Relaxed surfaces of Ni2Ga3 (P-3m1)

Miller indices refer to the conventional cell with roughly a = 4.0 Å, c = 4.9 Å. A slab's termination, or an adsorbate's site, needn't be the most stable one. Unless it was free, the lattice is the bulk crystal's, which may come from another functional.

A (01-11) slab with CO added as an adsorbate (CGa18Ni12O), relaxed in RPBE with the first 16 atoms held:
32
Lattice="2.0605 6.1055 0 -8.242 0 0 0 0 21.5446" pbc="T T F"
Ga -6.181 3.528 5.979
Ga -2.06 3.528 5.979
Ni -4.121 4.917 6.249
Ni 0 4.917 6.249
Ga -4.121 0.156 6.391
Ga 0 0.156 6.391
Ni -6.181 1.297 7.17
Ni -2.06 1.297 7.17
Ga -4.121 2.815 7.513
Ga 0 2.815 7.513
Ga -4.121 5.386 8.667
Ga 0 5.386 8.667
Ni -4.121 0.82 8.955
Ni 0 0.82 8.955
Ga -6.181 2.086 9.522
Ga -2.06 2.086 9.522
Ni 0.001 3.345 10.086
Ni -4.121 3.354 10.073
Ga -2.062 4.878 10.347
Ga -6.184 4.932 10.467
Ga 0.001 1.344 11.549
Ga -4.115 1.35 11.465
Ni -6.18 2.897 11.852
Ni -2.052 2.88 11.882
Ga -4.114 4.039 12.602
Ga -0.001 4.045 12.605
Ni -2.06 5.375 12.751
Ga -6.125 0.701 13.045
Ga -2.111 0.696 13.057
Ni -6.178 5.4 13.104
C -6.173 5.306 14.889
O -6.171 5.228 16.047

A (01-11) slab with CO added as an adsorbate (CGa18Ni12O), relaxed in RPBE with the first 16 atoms held:
32
Lattice="2.0605 6.1055 0 -8.242 0 0 0 0 21.5446" pbc="T T F"
Ga -6.181 3.528 5.979
Ga -2.06 3.528 5.979
Ni -4.121 4.917 6.249
Ni 0 4.917 6.249
Ga -4.121 0.156 6.391
Ga 0 0.156 6.391
Ni -6.181 1.297 7.17
Ni -2.06 1.297 7.17
Ga -4.121 2.815 7.513
Ga 0 2.815 7.513
Ga -4.121 5.386 8.667
Ga 0 5.386 8.667
Ni -4.121 0.82 8.955
Ni 0 0.82 8.955
Ga -6.181 2.086 9.522
Ga -2.06 2.086 9.522
Ni -4.146 3.347 10.113
Ni 0.025 3.344 10.11
Ga -2.063 4.888 10.348
Ga -6.181 4.876 10.376
Ga -0.006 1.324 11.529
Ga -4.115 1.358 11.515
Ni -2.037 2.837 11.869
Ni -6.194 2.882 12.092
Ga -3.988 4.084 12.502
Ga -0.113 4.145 12.479
Ni -2.058 5.443 12.807
Ni -6.176 5.265 12.882
Ga -6.198 0.595 13.06
Ga -2.048 0.69 13.126
C -6.192 3.581 13.861
O -6.2 3.324 15.022
